Relaxed structures from a DFT study of a regular As-As bond near the interface of Al2O3 on As-terminated In0.5Ga0.5As(001)

They can include metastable forms and reference structures, such as a clean host or a free molecule. Learned potentials proposed many of the starting structures, and made any amorphous part.

A reaction's end (Al58As56FGa24H5In24O81), relaxed in r2SCAN:
249
Lattice="11.849 0 0 0 11.7451 0 -0.5169 -0.4714 31.2563" pbc="T T T"
As 0.944 0.727 0.23
As 7.948 2.068 0.243
As 4.135 4.696 0.197
As 8.129 7.73 0.263
As 10.655 4.811 0.4
H 5.244 5.717 0.398
As 0.675 6.482 0.499
As 3.484 9.338 0.626
As 9.617 9.69 0.643
In 11.814 2.739 1.574
In 5.805 8.706 1.56
Ga 2.664 11.448 1.606
Ga 8.535 -0.009 1.75
In 5.731 2.923 1.686
Ga 2.634 5.694 1.908
Ga 9.018 5.917 1.86
In 11.706 8.591 1.891
As 4.125 1.278 3.016
As 10.1 1.364 3.118
As 7.403 4.394 3.115
As 4.203 7.17 3.186
As 7.274 10.15 3.217
As 1.435 4.092 3.307
As 1.415 10.11 3.308
As 10.156 7.257 3.516
Ga 8.708 2.807 4.586
In 5.679 11.641 4.65
Ga 2.871 2.696 4.68
In 5.736 5.694 4.697
Ga 2.83 8.616 4.683
In 11.608 11.594 4.676
In 11.74 5.621 4.789
Ga 8.677 8.722 4.773
As 1.453 1.261 6.133
As 7.35 1.332 6.091
As 4.2 4.168 6.168
As 10.05 4.196 6.17
As 1.485 7.154 6.178
As 7.324 7.187 6.167
As 4.156 10.121 6.154
As 10.069 10.144 6.209
In 11.709 2.743 7.604
Ga 2.829 5.664 7.607
Ga 8.707 5.713 7.62
In 11.699 8.625 7.63
In 5.755 8.66 7.642
Ga 2.791 11.556 7.638
Ga 8.7 11.619 7.606
In 5.793 2.739 7.662
As 4.176 1.268 9.119
As 10.102 1.283 9.067
As 1.449 4.226 9.074
As 7.364 4.247 9.117
As 4.187 7.124 9.069
As 10.085 7.162 9.103
As 1.448 10.087 9.115
As 7.368 10.134 9.085
Ga 8.762 2.758 10.519
Ga 2.838 8.578 10.53
Ga 2.81 2.771 10.554
In -0.17 5.662 10.561
In 5.736 5.683 10.607
Ga 8.725 8.665 10.562
In 5.783 11.549 10.604
In -0.161 11.571 10.564
As 1.428 1.333 12.01
As 7.42 1.312 12.008
As 10.118 4.149 12.034
As 1.476 7.11 11.988
As 7.333 7.194 12.023
As 4.215 10.002 12.014
As 4.165 4.186 12.101
As 10.109 10.115 12.053
Ga 2.837 -0.198 13.337
Ga 8.695 5.653 13.373
In -0.073 8.62 13.431
Ga 8.795 -0.084 13.52
In 5.817 2.695 13.538
Ga 2.76 5.661 13.548
In -0.13 2.745 13.606
In 5.811 8.63 13.637
As 10.148 7.041 14.743
As 1.43 10.23 14.83
As 4.204 1.128 14.863
As 7.348 4.297 14.969
As 4.069 7.124 15.043
As 7.472 10.232 14.986
As 1.438 4.204 15.134
As 10.155 1.305 15.152
Ga 9.059 8.67 16.185
Ga 2.81 2.495 16.384
Ga 8.683 2.859 16.445
Ga 2.758 8.84 16.351
In 5.588 5.527 16.542
In 11.546 5.692 16.483
F 6.017 8.628 16.602
In 5.563 11.349 16.576
In -0.087 11.487 16.631
As 7.169 7.509 17.409
As 0.737 7.881 17.521
H 8.408 0.307 17.781
As 2.055 0.667 17.805
As 7.288 1.332 17.782
As 4.547 3.438 17.815
As 10.692 9.411 17.918
As 9.923 4.514 18.238
As 4.006 9.871 18.26
H 4.809 8.538 18.432
H 1.113 7.636 18.967
Al 2.956 4.005 19.427
O 9.598 -0.232 19.742
O 1.36 4.719 19.737
O 6.84 5.931 19.824
Al -0.211 3.791 19.859
Al 6.879 7.891 19.859
O -0.036 2.007 19.981
Al 8.598 5.74 19.991
Al 1.55 1.122 20.107
O 6.874 9.673 20.052
Al 7.441 1.778 20.198
O 4.487 0.461 20.369
O 8.731 7.52 20.408
Al 10.376 1.074 20.497
O 9.111 2.36 20.527
O 3.785 5.219 20.537
Al 8.287 10.693 20.476
Al 5.564 10.89 20.594
Al 4.483 2.086 20.735
O 2.699 2.574 20.674
O 6.106 2.869 20.708
O 7.096 0.191 20.942
Al 5.439 5.798 20.88
Al 2.093 5.895 21.032
O 5.427 7.571 21.056
O 1.117 -0.064 21.295
O 2.603 7.569 21.4
O 11.11 3.924 21.584
O 8.705 4.99 21.61
O 0.352 6.443 21.594
Al 9.812 8.285 21.657
O -0.341 8.945 21.842
O 9.065 9.9 21.863
Al 9.315 3.357 22.018
Al 4.116 8.374 21.99
O 4.722 10.084 22.004
O 10.473 0.768 22.278
O 6.211 5.189 22.409
Al 1.051 7.902 22.385
Al 0.627 10.45 22.37
O 4.4 2.741 22.484
Al 6.167 3.384 22.466
O 1.957 4.814 22.49
Al 0.156 5.039 22.624
O 7.778 2.592 22.652
Al 2.685 3.244 22.718
Al 7.902 5.944 22.925
O 9.276 7.195 22.988
O 1.909 9.441 23.027
Al 9.706 10.885 23.197
Al 11.393 1.871 23.335
O 1.216 2.465 23.297
Al 4.78 11.027 23.564
O 5.87 0.795 23.736
O 10.087 3.033 23.673
O 4.088 7.758 23.696
O 11.381 10.763 23.814
O 8.452 0.058 24.007
Al 7.454 1.515 24.015
O 3.515 0.559 24.105
O 1.215 7.336 24.082
O 7.077 7.106 24.221
O 6.097 3.194 24.313
O 11.423 5.209 24.314
Al 4.616 1.986 24.425
O 8.295 4.894 24.387
O 6.119 10.055 24.361
O 9.043 9.472 24.515
O 3.202 3.332 24.606
Al 8.8 7.752 24.623
Al 2.567 8.605 24.552
Al 5.376 7.218 24.767
O 3.752 10.007 24.834
Al 9.941 4.327 24.9
O -0.046 1.426 25.011
Al 7.702 10.479 24.955
Al 6.665 4.66 25.115
Al 1.511 2.422 25.199
O 5.103 5.515 25.263
Al 0.806 6.112 25.313
Al -0.152 -0.263 25.394
Al 3.004 -0.263 25.658
O 7.88 1.69 25.809
Al 3.589 4.643 25.799
O 2.467 5.931 25.928
O 1.341 10.766 25.924
O 9.56 6.998 25.96
Al 5.303 9.879 25.978
O 0.965 3.717 26.23
O 2.442 1.333 26.276
O 4.926 2.001 26.254
O 5.311 8.12 26.3
O 2.231 8.466 26.313
O 9.844 3.481 26.445
O 10.301 0.058 26.48
Al 9.513 1.689 26.596
O 7.1 10.271 26.59
Al 6.539 2.352 26.769
O 6.807 4.116 26.757
O 0.292 6.733 26.899
O 4.4 11.141 26.868
Al 10.583 7.57 27.244
O 11.139 9.27 27.261
Al 1.133 9.58 27.335
O 3.498 3.879 27.442
Al 3.489 2.058 27.529
Al 2.14 7.007 27.466
Al 1.096 3.677 27.969
Al 5.201 7.639 28.034
Al 10.617 10.842 27.988
O 3.829 6.547 28.239
Al 9.684 3.725 28.302
Al 7.683 10.033 28.255
O 9.368 1.949 28.367
O 6.887 2.044 28.434
Al 6.749 4.869 28.35
O 6.585 6.605 28.417
O 8.404 8.482 28.374
O 0.459 11.152 28.367
O 1.842 2.151 28.613
Al 4.742 11.238 28.635
O 11.346 4.122 28.676
O 1.677 5.312 28.695
O 1.767 8.466 28.654
O 9.041 11.13 28.72
O 8.458 4.932 28.762
O 10.343 6.774 28.837
O 4.7 9.179 28.767
O 4.443 1.358 28.894
Al 3.608 4.912 28.969
O 6.537 11.191 29.002
Al 8.439 6.876 29.097
Al 7.989 0.821 29.204
O 5.414 4.119 29.212
O 2.97 11.053 29.18
Al 1.548 0.476 29.346
Al -0.087 5.745 29.349
Al 3.059 9.289 29.578
Al 5.653 2.376 29.706
H 9.529 9.419 30.471

A reaction's end (Al58As56FGa24H5In24O81), relaxed in r2SCAN:
249
Lattice="11.849 0 0 0 11.7451 0 -0.5169 -0.4714 31.2563" pbc="T T T"
As 0.927 0.745 0.223
As 7.942 2.073 0.236
As 4.138 4.719 0.211
As 8.118 7.75 0.259
As 10.662 4.862 0.408
H 5.248 5.744 0.39
As 0.686 6.526 0.5
As 3.472 9.369 0.64
As 9.602 9.711 0.638
In 11.811 2.774 1.559
In 5.796 8.734 1.558
Ga 2.653 11.487 1.603
Ga 8.526 0.019 1.746
In 5.727 2.958 1.687
Ga 2.632 5.733 1.909
Ga 9.012 5.96 1.864
In 11.698 8.634 1.887
As 4.11 1.324 3.012
As 10.089 1.407 3.105
As 7.395 4.436 3.11
As 4.192 7.211 3.186
As 7.256 10.192 3.209
As 1.422 4.133 3.298
As 1.402 10.156 3.306
As 10.143 7.308 3.516
In 5.662 -0.057 4.641
Ga 8.698 2.853 4.574
Ga 2.856 2.747 4.675
In 5.726 5.74 4.692
Ga 2.816 8.664 4.676
In 11.595 11.647 4.667
In 11.728 5.666 4.777
Ga 8.659 8.777 4.767
As 1.428 1.321 6.126
As 7.328 1.39 6.077
As 4.133 10.179 6.144
As 4.175 4.23 6.16
As 10.028 4.254 6.157
As 1.461 7.212 6.166
As 7.292 7.256 6.16
As 10.044 10.21 6.199
Ga 8.677 -0.056 7.597
In 5.772 2.802 7.643
In 11.683 2.806 7.597
Ga 2.804 5.731 7.598
Ga 8.68 5.783 7.597
In 5.725 8.731 7.646
In 11.673 8.689 7.611
Ga 2.767 11.616 7.622
As 4.146 1.338 9.093
As 10.066 1.363 9.064
As 1.417 4.301 9.062
As 7.332 4.328 9.09
As 4.134 7.209 9.067
As 10.047 7.237 9.077
As 1.409 10.161 9.095
As 7.341 10.216 9.081
In 11.658 -0.099 10.548
Ga 2.783 2.839 10.525
Ga 8.728 2.859 10.505
In 11.637 5.744 10.532
Ga 2.768 8.656 10.533
Ga 8.699 8.745 10.549
In 5.76 -0.095 10.592
In 5.708 5.773 10.574
As 1.384 1.425 11.986
As 7.375 1.444 12.002
As 10.083 4.249 12.026
As 1.365 7.212 11.998
As 7.307 7.269 12
As 4.173 10.1 11.971
As 10.082 10.197 12.041
As 4.125 4.28 12.051
Ga 2.79 -0.113 13.296
Ga 8.68 5.76 13.379
Ga 8.764 0.021 13.466
In 5.792 2.867 13.535
Ga 2.677 5.719 13.473
In -0.183 8.693 13.514
In -0.168 2.841 13.592
In 5.745 8.7 13.569
As 4.134 1.292 14.782
As 1.44 10.29 14.814
As 4.005 7.182 14.911
As 9.966 7.18 14.873
As 7.4 10.328 14.868
As 7.364 4.423 15.012
As 10.13 1.382 15.129
As 1.376 4.312 15.127
Ga 8.777 8.846 16.285
Ga 2.842 8.899 16.301
In 5.617 -0.158 16.363
Ga 2.784 2.602 16.384
In 5.634 5.816 16.449
Ga 8.723 2.958 16.478
In 11.527 5.844 16.502
In -0.08 -0.177 16.596
As 6.618 8.024 17.512
As 0.711 8.058 17.51
H 8.393 0.358 17.73
As 4.529 3.675 17.706
As 2.13 0.654 17.764
As 7.303 1.414 17.759
As 10.608 9.54 17.89
As 4.695 9.643 17.871
H 3.506 5.779 18.018
As 10.005 4.515 18.245
F 3.141 6.571 18.443
H 0.988 7.806 18.972
Al 3.019 3.893 19.485
O 9.579 -0.238 19.745
O 1.415 4.609 19.776
O 6.878 5.876 19.818
Al -0.163 3.725 19.869
Al 6.918 7.818 19.91
O -0.009 1.94 19.97
Al 8.636 5.693 19.973
Al 1.572 1.038 20.076
Al 7.452 1.735 20.194
O 6.941 9.585 20.205
O 4.489 0.316 20.333
O 8.777 7.466 20.398
Al 10.39 1.043 20.503
O 9.123 2.33 20.521
Al 8.321 10.654 20.52
O 3.84 5.065 20.646
Al 5.609 10.784 20.602
O 2.758 2.454 20.662
O 6.067 2.764 20.725
Al 4.49 1.906 20.842
O 7.103 0.149 20.93
Al 5.476 5.715 20.881
Al 2.144 5.821 21.023
O 5.453 7.484 21.083
O 1.144 -0.145 21.269
O 2.642 7.493 21.413
O 11.142 3.848 21.595
O 8.743 4.947 21.604
O 0.385 6.38 21.577
Al 9.85 8.231 21.656
O -0.301 8.879 21.84
O 9.135 9.859 21.877
Al 9.334 3.312 22.02
Al 4.148 8.29 22.011
O 4.737 10.006 22.015
O 10.5 0.733 22.28
O 6.251 5.114 22.413
Al 1.088 7.833 22.38
Al 0.659 10.385 22.367
O 4.406 2.633 22.54
Al 6.177 3.317 22.473
O 1.973 4.762 22.512
O 7.792 2.536 22.643
Al 0.177 4.991 22.619
Al 2.711 3.211 22.779
Al 7.929 5.888 22.923
O 9.294 7.15 22.987
O 1.939 9.38 23.031
Al 9.742 10.84 23.215
Al 11.412 1.837 23.34
O 1.246 2.401 23.318
Al 4.797 10.953 23.575
O 5.894 0.728 23.746
O 10.096 2.986 23.68
O 4.108 7.697 23.72
O 11.418 10.719 23.815
O 8.475 0.008 24.007
Al 7.476 1.465 24.017
O 3.538 0.493 24.118
O 1.235 7.277 24.083
O 7.097 7.052 24.224
O 6.122 3.133 24.322
O 11.441 5.159 24.311
Al 4.637 1.92 24.439
O 8.315 4.842 24.386
O 6.14 9.987 24.368
O 9.066 9.425 24.529
O 3.221 3.289 24.631
Al 8.817 7.704 24.623
Al 2.585 8.546 24.559
Al 5.403 7.171 24.785
O 3.771 9.947 24.85
Al 9.959 4.284 24.903
O -0.043 1.387 25.024
Al 7.721 10.432 24.959
Al 6.686 4.61 25.113
Al 1.519 2.373 25.22
O 5.125 5.465 25.27
Al 0.823 6.059 25.316
Al -0.131 -0.306 25.399
Al 3.023 -0.318 25.671
O 7.903 1.645 25.809
Al 3.612 4.603 25.816
O 2.483 5.883 25.939
O 1.357 10.722 25.935
O 9.573 6.944 25.958
Al 5.325 9.831 25.99
O 0.973 3.674 26.241
O 2.459 1.283 26.283
O 4.942 1.951 26.264
O 5.337 8.073 26.318
O 2.238 8.417 26.319
O 9.861 3.44 26.449
O 10.314 0.009 26.481
Al 9.536 1.645 26.597
O 7.114 10.242 26.595
Al 6.559 2.308 26.764
O 6.825 4.072 26.759
O 0.303 6.684 26.899
O 4.419 11.093 26.877
Al 10.595 7.521 27.24
O 11.15 9.222 27.262
Al 1.142 9.532 27.34
Al 3.501 2.017 27.538
O 3.515 3.837 27.454
Al 2.147 6.959 27.475
Al 1.102 3.642 27.98
Al 10.625 10.794 27.99
Al 5.212 7.599 28.051
O 3.84 6.506 28.247
Al 9.694 3.688 28.3
Al 7.691 9.998 28.26
O 9.384 1.91 28.369
O 6.902 1.998 28.428
Al 6.761 4.825 28.354
O 6.594 6.561 28.431
O 8.407 8.445 28.369
O 0.464 11.105 28.375
O 1.852 2.114 28.614
Al 4.752 11.198 28.644
O 11.353 4.083 28.69
O 1.684 5.275 28.703
O 1.775 8.422 28.661
O 9.051 11.093 28.723
O 8.468 4.891 28.767
O 10.346 6.737 28.834
O 4.704 9.138 28.782
O 4.454 1.318 28.902
Al 3.62 4.873 28.979
O 6.547 11.151 29.015
Al 8.445 6.842 29.098
Al 8.005 0.787 29.208
O 5.426 4.075 29.219
O 2.972 11.019 29.174
Al 1.55 0.441 29.345
Al -0.087 5.711 29.361
Al 3.059 9.258 29.583
Al 5.673 2.332 29.701
H 9.514 9.438 30.466

A reaction's end (Al58As56FGa24H5In24O81), relaxed in r2SCAN:
249
Lattice="11.849 0 0 0 11.7451 0 -0.5169 -0.4714 31.2563" pbc="T T T"
As 0.902 0.735 0.221
As 4.145 4.745 0.223
As 7.976 2.111 0.269
As 8.107 7.748 0.274
As 10.639 4.855 0.42
H 5.252 5.767 0.428
As 0.665 6.517 0.517
As 3.451 9.352 0.631
As 9.587 9.711 0.656
In 11.799 2.768 1.556
In 5.778 8.739 1.553
Ga 2.633 11.474 1.589
Ga 8.517 0.028 1.746
In 5.716 2.957 1.676
Ga 2.617 5.74 1.912
Ga 8.992 5.954 1.872
In 11.678 8.626 1.889
As 4.088 1.324 2.986
As 10.077 1.408 3.106
As 7.372 4.435 3.107
As 4.173 7.218 3.186
As 7.236 10.199 3.2
As 1.409 4.13 3.289
As 1.38 10.153 3.294
As 10.122 7.306 3.517
In 5.631 -0.053 4.617
Ga 8.674 2.854 4.559
Ga 2.838 2.74 4.655
In 5.702 5.737 4.679
Ga 2.787 8.667 4.66
In 11.573 11.639 4.653
In 11.706 5.658 4.76
Ga 8.633 8.776 4.75
As 7.296 1.391 6.05
As 1.405 1.317 6.101
As 4.15 4.225 6.14
As 9.999 4.253 6.137
As 1.43 7.215 6.14
As 7.268 7.253 6.138
As 4.091 10.194 6.117
As 10.016 10.207 6.181
Ga 8.637 -0.059 7.559
In 5.745 2.8 7.62
In 11.653 2.796 7.557
Ga 2.773 5.733 7.557
Ga 8.65 5.777 7.573
In 5.682 8.733 7.587
In 11.639 8.681 7.587
Ga 2.729 11.622 7.607
As 10.028 1.356 9.016
As 1.378 4.307 9.005
As 4.105 7.214 9.013
As 7.28 10.216 9.024
As 4.109 1.35 9.071
As 7.303 4.321 9.068
As 10.007 7.234 9.052
As 1.368 10.158 9.072
In 11.59 -0.114 10.511
Ga 8.699 2.836 10.469
Ga 2.745 2.875 10.475
In 11.595 5.72 10.488
In 5.675 5.789 10.522
Ga 2.742 8.648 10.482
Ga 8.617 8.737 10.483
In 5.714 -0.103 10.551
As 1.329 1.449 11.891
As 1.348 7.185 11.928
As 4.137 10.086 11.934
As 7.334 1.424 11.959
As 10.036 4.236 11.989
As 4.084 4.327 12.004
As 7.266 7.263 11.974
As 9.956 10.197 11.968
Ga 2.73 -0.085 13.178
In 11.537 8.625 13.324
In 5.784 2.92 13.438
Ga 8.614 5.721 13.352
Ga 8.661 -0.014 13.465
In -0.205 2.826 13.534
Ga 2.665 5.761 13.465
In 5.712 8.696 13.546
As 1.221 10.315 14.533
As 4.143 1.3 14.612
As 9.992 7.101 14.794
As 3.959 7.256 14.942
As 7.359 10.26 14.929
As 7.287 4.429 14.997
As 10.053 1.399 15.071
As 1.361 4.279 15.066
Ga 2.626 9.057 16.035
Ga 2.863 2.611 16.214
Ga 8.842 8.715 16.244
In 5.542 -0.117 16.309
In -0.238 11.453 16.403
Ga 8.642 2.943 16.465
In 5.481 5.746 16.489
In 11.514 5.772 16.478
H 5.899 8.874 17.198
As 0.714 8.012 17.371
As 6.872 7.755 17.495
As 1.96 0.662 17.618
H 8.379 0.323 17.702
As 4.561 3.566 17.651
As 3.582 10.551 17.713
As 7.277 1.369 17.766
As 10.619 9.476 17.852
As 10.015 4.476 18.243
H 1.168 7.823 18.804
Al 3.076 3.932 19.425
O 9.585 -0.265 19.759
O 1.46 4.631 19.753
O 6.919 5.82 19.818
O 0.03 1.919 19.886
Al -0.113 3.716 19.864
Al 1.62 1.012 20.03
Al 8.671 5.667 19.987
Al 6.962 7.801 19.954
O 6.934 9.583 20.106
Al 7.446 1.684 20.225
F 4.301 9.256 20.166
O 4.478 0.267 20.345
O 2.809 2.409 20.444
O 8.81 7.446 20.406
Al 10.416 1.03 20.484
O 9.127 2.307 20.523
Al 8.287 10.653 20.522
O 3.879 5.117 20.567
Al 5.486 10.638 20.656
O 6.06 2.718 20.752
Al 4.478 1.857 20.855
Al 5.537 5.693 20.913
O 7.087 0.122 20.967
Al 2.179 5.805 21.051
O 1.154 -0.149 21.222
O 5.625 7.428 21.209
O 2.67 7.468 21.409
O 11.2 3.803 21.595
O 8.803 4.935 21.62
O 0.41 6.364 21.588
Al 9.863 8.226 21.668
Al 4.207 8.405 21.844
O -0.286 8.876 21.826
O 9.121 9.845 21.881
Al 9.359 3.284 22.026
O 4.906 10.061 22.249
O 10.543 0.754 22.268
Al 0.671 10.392 22.343
O 6.292 5.06 22.428
Al 1.13 7.843 22.355
O 4.362 2.636 22.535
Al 6.179 3.273 22.5
O 2.004 4.745 22.523
Al 0.197 4.98 22.629
O 7.817 2.533 22.674
Al 7.952 5.869 22.926
Al 2.747 3.253 22.964
O 9.297 7.153 23.001
O 1.966 9.411 22.999
Al 9.742 10.805 23.226
Al 11.44 1.838 23.357
O 1.285 2.393 23.39
O 10.132 2.997 23.692
O 4.128 7.754 23.665
Al 4.888 11.003 23.705
O 5.944 0.788 23.811
O 11.428 10.715 23.804
Al 7.542 1.465 24.049
O 8.544 0.016 24.07
O 1.261 7.314 24.063
O 3.594 0.526 24.21
O 6.108 3.183 24.346
O -0.377 5.171 24.326
O 7.101 7.017 24.251
O 8.344 4.842 24.398
Al 4.683 1.944 24.524
Al 2.648 8.581 24.519
O 6.216 10.063 24.513
Al 8.811 7.697 24.638
O 9.09 9.419 24.552
O 3.258 3.303 24.718
Al 5.389 7.215 24.754
Al 9.984 4.294 24.918
O 3.815 9.968 24.921
O -0.054 1.368 25.048
Al 6.688 4.676 25.108
Al 7.804 10.46 25.08
Al 1.508 2.332 25.305
O 5.111 5.51 25.287
Al 0.822 6.145 25.305
Al -0.137 -0.332 25.403
Al 3.056 -0.314 25.73
O 7.943 1.676 25.835
Al 3.633 4.639 25.872
O 1.37 10.732 25.938
O 2.453 5.87 25.954
O 9.572 6.961 25.985
Al 5.374 9.847 26.08
O 4.979 1.981 26.333
O 0.963 3.617 26.315
O 5.367 8.081 26.327
O 2.25 8.415 26.291
O 2.481 1.275 26.362
O 10.322 -0.001 26.509
O 9.891 3.459 26.47
Al 9.584 1.66 26.614
O 7.187 10.249 26.708
Al 6.604 2.355 26.785
O 6.841 4.121 26.759
O 0.303 6.72 26.905
O 4.466 11.123 26.942
Al 10.592 7.546 27.266
O 11.166 9.242 27.28
Al 1.16 9.529 27.322
O 3.528 3.856 27.5
Al 2.162 6.973 27.469
Al 3.533 2.035 27.595
Al 1.125 3.643 28.037
Al 10.661 10.811 28.03
Al 5.238 7.606 28.053
O 3.861 6.515 28.239
Al 9.724 3.705 28.318
O 9.428 1.924 28.388
Al 6.786 4.854 28.361
O 6.628 6.588 28.447
O 8.471 8.459 28.436
Al 7.741 10.011 28.367
O 0.508 11.114 28.386
O 6.948 2.034 28.45
O 1.812 8.442 28.647
O 1.893 2.13 28.685
O -0.474 4.093 28.739
O 1.697 5.303 28.725
Al 4.797 11.236 28.703
O 8.492 4.905 28.782
O 4.742 9.144 28.799
O 9.101 11.116 28.797
O 10.372 6.743 28.857
O 4.497 1.347 28.957
Al 3.641 4.9 29.006
Al 8.475 6.844 29.131
O 6.587 11.176 29.097
Al 8.052 0.821 29.24
O 5.459 4.109 29.242
O 3.019 11.043 29.226
Al 1.579 0.446 29.373
Al -0.059 5.73 29.374
Al 3.09 9.271 29.581
Al 5.721 2.371 29.725
H 9.516 9.425 30.49

A reaction's end (Al58As56FGa24H5In24O81), relaxed in r2SCAN:
249
Lattice="11.849 0 0 0 11.7451 0 -0.5169 -0.4714 31.2563" pbc="T T T"
As 0.896 0.702 0.231
As 7.967 2.056 0.215
As 4.154 4.722 0.237
As 8.129 7.76 0.251
As 10.684 4.876 0.429
H 5.262 5.75 0.4
As 0.709 6.539 0.524
As 9.626 9.712 0.623
As 3.462 9.345 0.651
In -0.024 2.764 1.549
In 5.805 8.74 1.544
Ga 2.656 11.475 1.596
Ga 8.547 0.018 1.73
In 5.756 2.945 1.673
Ga 2.652 5.736 1.926
Ga 9.023 5.964 1.867
In 11.714 8.645 1.893
As 4.131 1.314 2.994
As 10.109 1.401 3.1
As 7.417 4.428 3.102
As 4.221 7.212 3.189
As 7.282 10.186 3.195
As 1.444 4.118 3.292
As 1.424 10.153 3.315
As 10.162 7.309 3.513
In 5.689 -0.061 4.622
Ga 8.725 2.849 4.565
Ga 2.885 2.735 4.662
In 5.756 5.735 4.686
Ga 2.846 8.661 4.675
In 11.618 11.649 4.663
In 11.752 5.66 4.762
Ga 8.683 8.775 4.76
As 1.465 1.31 6.118
As 7.359 1.381 6.062
As 4.209 4.215 6.147
As 10.061 4.245 6.147
As 4.17 10.174 6.134
As 1.494 7.198 6.151
As 7.329 7.244 6.153
As 10.078 10.2 6.19
Ga 8.714 -0.062 7.578
In -0.126 2.799 7.58
In 5.809 2.792 7.63
Ga 2.841 5.718 7.578
Ga 8.719 5.772 7.588
In 5.769 8.727 7.629
In 11.716 8.681 7.596
Ga 2.808 11.608 7.612
As 10.113 1.345 9.043
As 1.46 4.287 9.044
As 4.187 7.191 9.037
As 4.191 1.325 9.083
As 7.378 4.307 9.08
As 10.093 7.228 9.061
As 1.461 10.144 9.084
As 7.383 10.215 9.063
In -0.138 -0.108 10.529
Ga 2.83 2.83 10.506
Ga 8.776 2.829 10.488
In -0.172 5.725 10.511
Ga 2.839 8.638 10.506
Ga 8.752 8.748 10.518
In 5.81 -0.101 10.584
In 5.753 5.757 10.552
As 1.446 1.409 11.966
As 7.423 1.431 12.004
As 10.131 4.216 12.001
As 4.181 4.26 12.034
As 1.445 7.175 11.951
As 7.365 7.266 11.956
As 4.245 10.072 11.96
As 10.129 10.193 12.021
Ga 2.87 -0.123 13.267
Ga 8.71 5.735 13.318
In -0.085 8.684 13.426
Ga 8.818 0.014 13.47
In 5.856 2.874 13.539
Ga 2.735 5.691 13.459
In -0.114 2.813 13.572
In 5.829 8.674 13.559
As 4.231 1.252 14.768
As 10.124 7.084 14.759
As 1.482 10.294 14.755
As 4.063 7.179 14.88
As 7.501 10.27 14.889
As 7.371 4.508 14.997
As 10.158 1.405 15.131
As 1.458 4.251 15.107
Ga 9.07 8.806 16.105
Ga 2.918 8.929 16.213
In 5.731 -0.163 16.387
Ga 2.855 2.526 16.374
Ga 8.753 3.067 16.437
In -0.037 -0.189 16.549
In -0.222 5.792 16.479
In 5.525 5.75 16.511
As 0.885 7.989 17.434
As 6.525 8.012 17.57
As 2.162 0.576 17.733
H 8.554 0.631 17.744
As 7.35 1.55 17.723
As 4.58 3.595 17.718
As 10.775 9.443 17.837
As 4.651 9.676 17.861
H 7.66 9.446 18.089
As 10.013 4.613 18.248
F 8.127 10.319 18.449
H 1.214 7.724 18.888
Al 3.008 3.959 19.415
O 1.413 4.702 19.747
O 9.755 -0.225 19.899
O 0.004 2.047 19.871
Al -0.162 3.825 19.873
O 6.862 5.889 19.861
Al 1.545 1.079 20.006
Al 8.627 5.744 20.006
Al 6.839 7.82 20.005
Al 7.425 1.798 20.157
Al 8.329 10.624 20.316
O 4.492 0.314 20.414
Al 10.403 1.211 20.45
O 8.735 7.513 20.448
O 6.852 9.538 20.423
O 9.079 2.432 20.489
O 2.747 2.469 20.488
O 3.798 5.139 20.573
Al 5.631 10.814 20.724
O 7.154 0.166 20.794
Al 4.426 1.928 20.833
O 6.026 2.764 20.75
Al 5.446 5.693 20.895
Al 2.122 5.838 21.054
O 5.394 7.447 21.148
O 1.046 -0.075 21.217
O 2.602 7.522 21.412
O 11.163 3.842 21.626
O 8.724 4.963 21.622
O 0.367 6.382 21.601
Al 9.767 8.292 21.748
O -0.348 8.885 21.826
O 9.087 9.938 21.861
Al 4.107 8.298 22.044
Al 9.306 3.33 22.07
O 4.679 10.013 22.068
O 10.435 1.043 22.271
Al 0.623 10.41 22.297
O 6.2 5.078 22.419
Al 1.042 7.865 22.372
O 4.322 2.659 22.532
Al 6.142 3.279 22.5
O 1.975 4.79 22.539
O 7.777 2.506 22.672
Al 0.162 5.012 22.66
Al 2.706 3.282 22.948
Al 7.851 5.876 22.922
Al 9.746 11.204 22.887
O 9.204 7.154 23.034
O 1.892 9.428 23.009
Al 11.366 2.052 23.409
O 1.234 2.455 23.411
Al 4.766 10.956 23.609
O 5.865 0.737 23.711
O 4.041 7.699 23.746
O 11.31 10.832 23.66
O 10.06 3.182 23.759
O 8.473 -0.075 23.986
Al 7.47 1.399 24.018
O 1.205 7.345 24.084
O 3.516 0.5 24.16
O 6.052 3.136 24.334
O -0.373 5.211 24.346
O 7.004 6.998 24.273
O 8.221 4.856 24.386
O 6.124 10.001 24.385
Al 4.62 1.909 24.48
Al 2.537 8.592 24.557
O 3.215 3.285 24.715
Al 8.739 7.537 24.729
Al 5.32 7.164 24.824
O 9.013 9.197 24.899
O 3.741 9.951 24.86
O -0.145 1.419 25.048
Al 9.897 4.537 25.033
Al 7.754 10.325 24.973
Al 6.612 4.619 25.121
Al -0.23 -0.317 25.3
Al 1.462 2.34 25.305
O 5.052 5.463 25.323
Al 0.81 6.147 25.32
Al 2.968 -0.34 25.688
O 7.906 1.642 25.777
Al 3.566 4.599 25.894
O 9.617 6.577 25.927
O 1.263 10.697 25.85
O 2.435 5.878 25.966
Al 5.314 9.846 26.008
O 2.416 1.243 26.334
O 4.93 1.912 26.293
O 0.948 3.622 26.329
O 5.295 8.083 26.346
O 2.205 8.418 26.322
O 10.267 -0.018 26.445
O 9.82 3.491 26.478
Al 9.56 1.671 26.55
O 7.055 10.284 26.609
Al 6.56 2.289 26.75
O 6.785 4.06 26.764
O 0.277 6.695 26.918
O 4.359 11.065 26.907
Al 10.524 7.454 27.235
O 11.096 9.163 27.242
Al 1.079 9.507 27.314
O 3.495 3.805 27.507
Al 2.108 6.957 27.501
Al 3.486 1.979 27.577
Al 10.592 10.757 27.931
Al 1.069 3.6 28.053
Al 5.169 7.583 28.069
O 8.422 8.369 28.247
Al 7.683 9.947 28.23
O 9.382 1.875 28.338
Al 9.664 3.664 28.311
O 3.8 6.482 28.263
O 0.435 11.063 28.341
O 6.898 1.95 28.409
Al 6.726 4.805 28.363
O 6.553 6.543 28.451
O 1.838 2.075 28.666
O 11.319 4.042 28.749
O 1.649 5.244 28.747
O 1.734 8.415 28.661
O 9.039 11.035 28.708
Al 4.736 11.157 28.669
O 8.43 4.863 28.793
O 10.316 6.69 28.847
O 4.667 9.114 28.815
O 4.452 1.279 28.931
Al 3.587 4.853 29.017
O 6.54 11.088 29.037
Al 8.42 6.809 29.103
Al 8.004 0.737 29.177
O 5.417 4.036 29.241
O 2.943 11 29.202
Al 1.51 0.394 29.347
Al -0.123 5.675 29.405
Al 3.013 9.241 29.591
Al 5.686 2.294 29.693
H 9.549 9.426 30.452
